Relaxed structures: Pnma SnSe(100) on I41/amd NbBO4(110)

5 cells of SnSe(100) on 4 of NbBO4(110), with [021] along [1-13]; the film is strained by +3.1% and −1.4% in the plane and −0.5% along its normal. The learned potential PET-MAD placed the film on the substrate, for up to three pairs of terminations. DFT then relaxed up to 6 Å on each side of the interface, with the rest of the substrate held and the rest of the film rigid, and the same atoms of each slab alone.

The interface (32 B, 32 Nb, 128 O, 40 Se and 40 Sn atoms), relaxed in r2SCAN+rVV10:
272
Lattice="0.6216 9.3035 0 -10.3603 0 0 0 0 53.76" pbc="T T F"
O -6.461 1.044 6.815
O -1.28 1.044 6.815
O -6.161 3.604 6.805
O -0.981 3.604 6.805
O -8.74 5.696 6.815
O -3.56 5.696 6.815
O -8.44 8.256 6.805
O -3.26 8.256 6.805
B -6.319 2.324 7.559
B -1.139 2.324 7.559
B -8.599 6.976 7.559
B -3.419 6.976 7.559
Nb -7.771 0.001 7.783
Nb -2.591 0.001 7.783
Nb -4.87 4.652 7.783
Nb 0.31 4.652 7.783
O -7.557 2.059 8.421
O -2.377 2.059 8.421
O -5.095 2.601 8.438
O 0.086 2.601 8.438
O -9.836 6.711 8.421
O -4.656 6.711 8.421
O -7.374 7.253 8.438
O -2.194 7.253 8.438
O -9.17 0.373 9.139
O -3.989 0.373 9.139
O -8.654 4.284 9.145
O -3.474 4.284 9.145
O -6.269 5.024 9.139
O -1.089 5.024 9.139
O -5.753 8.935 9.145
O -0.573 8.935 9.145
B -5.181 0.001 9.931
B -0.001 0.001 9.931
Nb -8.91 2.327 9.896
Nb -3.73 2.327 9.896
B -7.46 4.652 9.931
B -2.28 4.652 9.931
Nb -6.01 6.979 9.896
Nb -0.829 6.979 9.896
O -5.331 1.22 10.704
O -0.151 1.22 10.704
O -7.304 3.431 10.699
O -2.124 3.431 10.699
O -7.61 5.872 10.704
O -2.43 5.872 10.704
O -9.583 8.082 10.699
O -4.403 8.082 10.699
O -7.926 1.226 11.315
O -2.746 1.226 11.315
O -9.892 3.427 11.316
O -4.712 3.427 11.316
O -5.025 5.878 11.315
O 0.155 5.878 11.315
O -6.991 8.079 11.316
O -1.811 8.079 11.316
B -7.77 0 12.1
B -2.59 0 12.1
Nb -6.32 2.326 12.1
Nb -1.14 2.326 12.1
B -4.869 4.652 12.1
B 0.311 4.652 12.1
Nb -8.599 6.978 12.1
Nb -3.419 6.978 12.1
O -6.596 0.398 12.886
O -1.416 0.398 12.886
O -6.043 4.254 12.886
O -0.863 4.254 12.886
O -8.876 5.049 12.886
O -3.696 5.049 12.886
O -8.322 8.906 12.886
O -3.142 8.906 12.886
O -10.084 1.928 13.512
O -4.904 1.928 13.512
O -7.736 2.723 13.512
O -2.556 2.723 13.512
O -7.183 6.58 13.512
O -2.003 6.58 13.512
O -4.835 7.375 13.512
O 0.345 7.375 13.512
Nb -5.18 0 14.298
Nb 0 0 14.298
B -8.91 2.326 14.298
B -3.73 2.326 14.298
Nb -7.459 4.652 14.298
Nb -2.279 4.652 14.298
B -6.009 6.978 14.298
B -0.829 6.978 14.298
O -8.75 1.097 15.084
O -3.57 1.097 15.084
O -9.069 3.555 15.084
O -3.889 3.555 15.084
O -5.849 5.749 15.084
O -0.669 5.749 15.084
O -6.168 8.207 15.084
O -0.988 8.207 15.084
O -6.16 1.097 15.71
O -0.98 1.097 15.71
O -6.479 3.555 15.71
O -1.299 3.555 15.71
O -8.44 5.749 15.71
O -3.259 5.749 15.71
O -8.758 8.207 15.71
O -3.578 8.207 15.71
Nb -7.77 0 16.496
Nb -2.59 0 16.496
B -6.32 2.326 16.496
B -1.14 2.326 16.496
Nb -4.869 4.652 16.496
Nb 0.311 4.652 16.496
B -8.599 6.978 16.496
B -3.419 6.978 16.496
O -7.494 1.928 17.282
O -2.313 1.928 17.282
O -5.146 2.723 17.282
O 0.034 2.723 17.282
O -9.773 6.58 17.282
O -4.593 6.58 17.282
O -7.425 7.375 17.282
O -2.245 7.375 17.282
O -9.187 0.398 17.908
O -4.006 0.398 17.908
O -8.633 4.254 17.908
O -3.453 4.254 17.908
O -6.286 5.049 17.908
O -1.106 5.049 17.908
O -5.732 8.906 17.908
O -0.552 8.906 17.908
B -5.18 0 18.694
B 0 0 18.694
Nb -8.91 2.326 18.694
Nb -3.73 2.326 18.694
B -7.459 4.652 18.694
B -2.279 4.652 18.694
Nb -6.009 6.978 18.694
Nb -0.829 6.978 18.694
O -5.334 1.226 19.486
O -0.154 1.226 19.488
O -7.305 3.427 19.487
O -2.125 3.427 19.487
O -7.613 5.877 19.486
O -2.433 5.879 19.487
O -9.584 8.078 19.486
O -4.404 8.08 19.489
O -7.921 1.222 20.107
O -2.75 1.227 20.113
O -9.894 3.427 20.11
O -4.711 3.43 20.107
O -5.024 5.878 20.111
O 0.155 5.876 20.108
O -6.989 8.078 20.107
O -1.815 8.082 20.111
B -7.765 -0.001 20.873
B -2.592 0.003 20.878
Nb -6.315 2.325 20.895
Nb -1.142 2.329 20.899
B -4.864 4.654 20.875
B 0.31 4.652 20.875
Nb -8.596 6.978 20.895
Nb -3.419 6.979 20.9
O -6.578 0.38 21.668
O -1.402 0.388 21.666
O -6.053 4.27 21.666
O -0.877 4.27 21.669
O -8.861 5.034 21.665
O -3.676 5.037 21.667
O -8.334 8.92 21.66
O -3.156 8.924 21.677
O -10.14 2.034 22.38
O -4.96 2.037 22.371
O -7.673 2.615 22.367
O -2.495 2.623 22.384
O -7.236 6.683 22.375
O -2.06 6.69 22.377
O -4.772 7.267 22.387
O 0.406 7.273 22.367
Nb -10.355 0.004 23.008
Nb -5.182 -0.001 23.026
Nb -7.458 4.646 23.009
Nb -2.275 4.66 23.026
B -8.898 2.317 23.217
B -3.736 2.34 23.222
B -6.012 6.98 23.227
B -0.82 6.979 23.216
O -9.003 1.033 23.961
O -3.861 1.066 23.992
O -8.787 3.604 23.967
O -3.616 3.623 23.978
O -6.13 5.691 23.984
O -0.931 5.706 23.972
O -5.898 8.258 23.98
O -0.703 8.27 23.969
Sn -7.788 0.187 26.706
Sn -3.457 2.017 26.732
Sn -5.284 5.767 26.675
Se -6.062 3.088 26.846
Sn -9.659 3.881 26.801
Sn -1.052 7.566 26.818
Se -7.907 6.788 26.893
Se -0.051 1.171 26.994
Se -3.632 8.64 26.958
Se -1.897 4.887 27.055
Se -7.308 0.283 29.415
Se -4.917 5.846 29.431
Se -3.086 2.097 29.474
Se -9.101 3.992 29.478
Se -0.584 7.686 29.514
Sn -6.525 2.94 29.59
Sn -8.349 6.653 29.635
Sn -0.505 1.047 29.714
Sn -4.14 8.496 29.67
Sn -2.373 4.754 29.753
Sn -4.633 1.528 32.393
Sn -0.365 3.388 32.393
Sn -6.457 5.249 32.393
Sn -2.188 7.11 32.393
Sn -8.28 8.97 32.393
Se -2.085 0.43 32.739
Se -8.177 2.291 32.739
Se -3.908 4.151 32.739
Se 0.36 6.012 32.739
Se -5.732 7.873 32.739
Se -5.131 1.358 35.112
Se -0.863 3.219 35.112
Se -6.954 5.08 35.112
Se -2.686 6.94 35.112
Se -8.778 8.801 35.112
Sn -1.589 0.593 35.458
Sn -7.681 2.454 35.458
Sn -3.413 4.314 35.458
Sn -9.505 6.175 35.458
Sn -5.236 8.036 35.458
Sn -7.848 0.135 38.105
Sn -3.579 1.996 38.105
Sn -9.671 3.856 38.105
Sn -5.403 5.717 38.105
Sn -1.135 7.578 38.105
Se -0.035 1.235 38.457
Se -6.127 3.095 38.457
Se -1.858 4.956 38.457
Se -7.95 6.817 38.457
Se -3.682 8.677 38.457
Se -7.347 0.308 40.824
Se -3.078 2.168 40.824
Se -9.17 4.029 40.824
Se -4.902 5.89 40.824
Se -0.633 7.75 40.824
Sn -0.529 1.069 41.177
Sn -6.621 2.93 41.177
Sn -2.353 4.79 41.177
Sn -8.445 6.651 41.177
Sn -4.176 8.512 41.177
Sn -4.708 1.555 43.887
Sn -0.44 3.416 43.887
Sn -6.532 5.276 43.887
Sn -2.264 7.137 43.887
Sn -8.355 8.998 43.887
Se -2.14 0.478 44.186
Se -8.232 2.339 44.186
Se -3.963 4.199 44.186
Se 0.305 6.06 44.186
Se -5.787 7.921 44.186
Se -5.184 1.405 46.577
Se -0.916 3.265 46.577
Se -7.007 5.126 46.577
Se -2.739 6.987 46.577
Se -8.831 8.848 46.577
Sn -1.658 0.61 46.873
Sn -7.75 2.471 46.873
Sn -3.481 4.331 46.873
Sn -9.573 6.192 46.873
Sn -5.305 8.053 46.873

The strained slab of Pnma SnSe(100) alone (40 Se and 40 Sn atoms), relaxed in r2SCAN+rVV10:
80
Lattice="0.6216 9.3035 0 -10.3603 0 0 0 0 33.6" pbc="T T F"
Sn -7.708 0.182 6.74
Sn -3.44 2.042 6.74
Sn -9.532 3.904 6.741
Sn -5.263 5.764 6.74
Sn -0.994 7.624 6.741
Se -10.268 1.236 7.032
Se -6 3.096 7.032
Se -1.732 4.956 7.032
Se -7.823 6.817 7.031
Se -3.554 8.678 7.031
Se -7.226 0.304 9.413
Se -2.959 2.165 9.412
Se -9.05 4.026 9.413
Se -4.782 5.886 9.413
Se -0.513 7.747 9.414
Sn -0.397 1.099 9.729
Sn -6.489 2.959 9.728
Sn -2.221 4.819 9.728
Sn -8.312 6.681 9.728
Sn -4.044 8.541 9.728
Sn -4.58 1.572 12.419
Sn -0.312 3.433 12.419
Sn -6.404 5.293 12.419
Sn -2.135 7.154 12.419
Sn -8.227 9.015 12.419
Se -2.032 0.474 12.764
Se -8.124 2.335 12.764
Se -3.856 4.196 12.764
Se -9.947 6.056 12.764
Se -5.679 7.917 12.764
Se -5.078 1.403 15.138
Se -0.81 3.263 15.138
Se -6.902 5.124 15.138
Se -2.633 6.985 15.138
Se -8.725 8.845 15.138
Sn -1.536 0.638 15.483
Sn -7.628 2.498 15.483
Sn -3.36 4.359 15.483
Sn -9.452 6.22 15.483
Sn -5.183 8.08 15.483
Sn -7.795 0.179 18.131
Sn -3.527 2.04 18.131
Sn -9.619 3.901 18.131
Sn -5.35 5.761 18.131
Sn -1.082 7.622 18.131
Se 0.018 1.279 18.483
Se -6.074 3.14 18.483
Se -1.806 5 18.483
Se -7.897 6.861 18.483
Se -3.629 8.722 18.483
Se -7.294 0.352 20.849
Se -3.025 2.213 20.849
Se -9.117 4.074 20.849
Se -4.849 5.934 20.849
Se -0.58 7.795 20.849
Sn -0.477 1.113 21.203
Sn -6.569 2.974 21.203
Sn -2.3 4.835 21.203
Sn -8.392 6.695 21.203
Sn -4.123 8.556 21.203
Sn -4.656 1.6 23.913
Sn -0.387 3.46 23.913
Sn -6.479 5.321 23.913
Sn -2.211 7.182 23.913
Sn -8.302 9.042 23.913
Se -2.087 0.522 24.212
Se -8.179 2.383 24.212
Se -3.91 4.244 24.212
Se 0.358 6.105 24.212
Se -5.734 7.965 24.212
Se -5.131 1.449 26.602
Se -0.863 3.31 26.602
Se -6.955 5.171 26.602
Se -2.686 7.031 26.602
Se -8.778 8.892 26.602
Sn -1.605 0.654 26.898
Sn -7.697 2.515 26.898
Sn -3.428 4.376 26.898
Sn -9.52 6.237 26.898
Sn -5.252 8.097 26.898
